Relaxed structures: Fm-3m SrO(100) on Fm-3m TbN(100)

5 cells of SrO(100) on 5 of TbN(100), with [03-1] along [01-3]; the film is strained by −4.5% and −4.5% in the plane and +2.6% along its normal. The learned potential PET-MAD placed the film on the substrate, for up to three pairs of terminations. DFT then relaxed up to 6 Å on each side of the interface, with the rest of the substrate held and the rest of the film rigid, and the same atoms of each slab alone.

The interface (45 N, 35 O, 35 Sr and 45 Tb atoms), relaxed in r2SCAN+rVV10:
160
Lattice="3.4758 6.9516 0 -6.9516 3.4758 0 0 0 51.84" pbc="T T F"
Tb -3.476 3.474 6.626
Tb 0 3.474 6.626
Tb -3.476 6.95 6.626
Tb 0 6.95 6.626
Tb -3.476 10.425 6.626
N -1.743 1.734 6.66
N -5.219 5.21 6.66
N -1.743 5.21 6.66
N 1.733 5.21 6.66
N -1.743 8.686 6.66
Tb -1.734 1.739 8.999
N -3.481 3.474 8.983
N -0.005 3.474 8.983
Tb -5.21 5.214 8.999
Tb -1.734 5.214 8.999
Tb 1.742 5.214 8.999
N -3.481 6.95 8.983
N -0.005 6.95 8.983
N 3.47 6.95 8.983
Tb -1.734 8.69 8.999
Tb 0 0 11.442
N -1.738 1.738 11.442
Tb -3.476 3.476 11.442
Tb 0 3.476 11.442
N -5.214 5.214 11.442
N -1.738 5.214 11.442
N 1.738 5.214 11.442
Tb -3.476 6.952 11.442
Tb 0 6.952 11.442
N -1.738 8.69 11.442
N 0 0 13.9
Tb -1.738 1.738 13.9
N -3.476 3.476 13.9
N 0 3.476 13.9
Tb -5.214 5.214 13.9
Tb -1.738 5.214 13.9
Tb 1.738 5.214 13.9
N -3.476 6.952 13.9
N 0 6.952 13.9
Tb -1.738 8.69 13.9
Tb 0 0 16.358
N -1.738 1.738 16.358
Tb -3.476 3.476 16.358
Tb 0 3.476 16.358
N -5.214 5.214 16.358
N -1.738 5.214 16.358
N 1.738 5.214 16.358
Tb -3.476 6.952 16.358
Tb 0 6.952 16.358
N -1.738 8.69 16.358
N 0 0 18.816
Tb -1.738 1.738 18.816
N -3.476 3.476 18.816
N 0 3.476 18.816
Tb -5.214 5.214 18.816
Tb -1.738 5.214 18.816
Tb 1.738 5.214 18.816
N -3.476 6.952 18.816
N 0 6.952 18.816
Tb -1.738 8.69 18.816
Tb 0 0 21.273
N -1.738 1.738 21.273
Tb -3.476 3.476 21.273
Tb 0 3.476 21.273
N -5.214 5.214 21.273
N -1.738 5.214 21.273
N 1.738 5.214 21.273
Tb -3.476 6.952 21.273
Tb 0 6.952 21.273
N -1.738 8.69 21.273
Tb -1.769 1.706 23.743
Tb -5.213 5.214 23.715
Tb -1.705 5.245 23.743
Tb 1.707 5.245 23.743
N 0.001 6.952 23.662
Tb -1.705 8.656 23.743
N 0.004 0.008 23.765
N -3.483 3.48 23.765
N 0.008 3.472 23.765
N -3.479 6.944 23.765
N -1.764 1.764 26.094
Tb -0.023 3.446 26.08
Tb -3.451 3.504 26.079
N -5.214 5.214 26.146
N -1.716 5.193 26.093
N 1.759 5.238 26.094
Tb -3.502 6.975 26.081
N -1.763 8.666 26.094
Tb -3.445 10.403 26.079
Tb 0.004 6.95 26.425
O 0.018 6.949 28.751
Sr -5.193 5.21 29.156
Sr -3.078 2.416 29.371
Sr -0.353 4.53 29.377
Sr 2.439 6.573 29.375
Sr -2.397 7.324 29.374
O -0.644 2.106 29.514
O -5.563 2.807 29.518
O -2.788 4.839 29.518
O -4.82 7.614 29.515
O -0.323 4.559 31.95
O 2.411 6.602 31.949
Sr -0.642 2.094 31.989
O -3.106 2.386 31.951
Sr -5.55 2.808 31.99
Sr -2.789 4.851 31.989
O -2.367 7.295 31.952
Sr -4.831 7.613 31.99
O -5.192 5.211 32.133
Sr 0.022 6.949 32.147
O -0.672 2.083 34.658
Sr -3.105 2.43 34.658
O -5.539 2.778 34.658
Sr -0.325 4.516 34.658
O -2.758 4.863 34.658
Sr -5.191 5.211 34.658
Sr 2.456 6.601 34.658
O 0.023 6.949 34.658
Sr -2.41 7.296 34.658
O -4.843 7.644 34.658
Sr -0.672 2.083 37.3
O -3.105 2.43 37.3
Sr -5.539 2.778 37.3
O -0.325 4.516 37.3
Sr -2.758 4.863 37.3
O -5.191 5.211 37.3
O 2.456 6.601 37.3
Sr 0.023 6.949 37.3
O -2.41 7.296 37.3
Sr -4.843 7.644 37.3
O -0.672 2.083 39.941
Sr -3.105 2.43 39.941
O -5.539 2.778 39.941
Sr -0.325 4.516 39.941
O -2.758 4.863 39.941
Sr -5.191 5.211 39.941
Sr 2.456 6.601 39.941
O 0.023 6.949 39.941
Sr -2.41 7.296 39.941
O -4.843 7.644 39.941
Sr -0.673 2.081 42.583
O -3.106 2.429 42.572
Sr -5.539 2.776 42.583
O -0.326 4.515 42.572
Sr -2.759 4.862 42.583
O -5.192 5.21 42.572
O 2.455 6.6 42.572
Sr 0.022 6.947 42.583
O -2.411 7.295 42.572
Sr -4.844 7.643 42.583
O -0.674 2.077 45.115
O -5.54 2.772 45.115
O -2.759 4.858 45.115
O 0.021 6.943 45.115
O -4.845 7.638 45.115
Sr -3.106 2.426 45.218
Sr -0.326 4.512 45.218
Sr -5.192 5.207 45.218
Sr 2.455 6.597 45.218
Sr -2.411 7.292 45.218

The strained slab of Fm-3m SrO(100) alone (35 O and 35 Sr atoms), relaxed in r2SCAN+rVV10:
70
Lattice="3.4758 6.9516 0 -6.9516 3.4758 0 0 0 30.24" pbc="T T F"
Sr -3.103 2.431 7.227
Sr -0.323 4.516 7.226
Sr -5.188 5.211 7.227
Sr 2.458 6.602 7.227
Sr -2.408 7.297 7.227
O -0.67 2.083 7.31
O -5.536 2.778 7.31
O -2.755 4.864 7.31
O 0.025 6.949 7.31
O -4.841 7.644 7.31
Sr -0.67 2.084 9.847
O -3.103 2.431 9.82
Sr -5.536 2.779 9.847
O -0.322 4.517 9.82
Sr -2.755 4.864 9.847
O -5.188 5.212 9.82
O 2.458 6.602 9.82
Sr 0.025 6.95 9.847
O -2.408 7.297 9.82
Sr -4.841 7.645 9.847
O -0.669 2.085 12.48
Sr -3.103 2.432 12.48
O -5.536 2.78 12.48
Sr -0.322 4.518 12.48
O -2.755 4.865 12.48
Sr -5.188 5.213 12.48
Sr 2.459 6.603 12.48
O 0.026 6.951 12.48
Sr -2.407 7.298 12.48
O -4.84 7.646 12.48
Sr -0.669 2.085 15.121
O -3.103 2.432 15.121
Sr -5.536 2.78 15.121
O -0.322 4.518 15.121
Sr -2.755 4.865 15.121
O -5.188 5.213 15.121
O 2.459 6.603 15.121
Sr 0.026 6.951 15.121
O -2.407 7.298 15.121
Sr -4.84 7.646 15.121
O -0.669 2.085 17.762
Sr -3.103 2.432 17.762
O -5.536 2.78 17.762
Sr -0.322 4.518 17.762
O -2.755 4.865 17.762
Sr -5.188 5.213 17.762
Sr 2.459 6.603 17.762
O 0.026 6.951 17.762
Sr -2.407 7.298 17.762
O -4.84 7.646 17.762
Sr -0.67 2.084 20.404
O -3.103 2.432 20.393
Sr -5.536 2.779 20.404
O -0.323 4.517 20.393
Sr -2.756 4.864 20.404
O -5.189 5.212 20.393
O 2.458 6.603 20.393
Sr 0.025 6.95 20.404
O -2.408 7.298 20.393
Sr -4.841 7.645 20.404
O -0.671 2.079 22.936
O -5.537 2.775 22.936
O -2.756 4.86 22.936
O 0.024 6.946 22.936
O -4.842 7.641 22.936
Sr -3.103 2.429 23.039
Sr -0.323 4.514 23.039
Sr -5.189 5.209 23.039
Sr 2.458 6.6 23.039
Sr -2.408 7.295 23.039
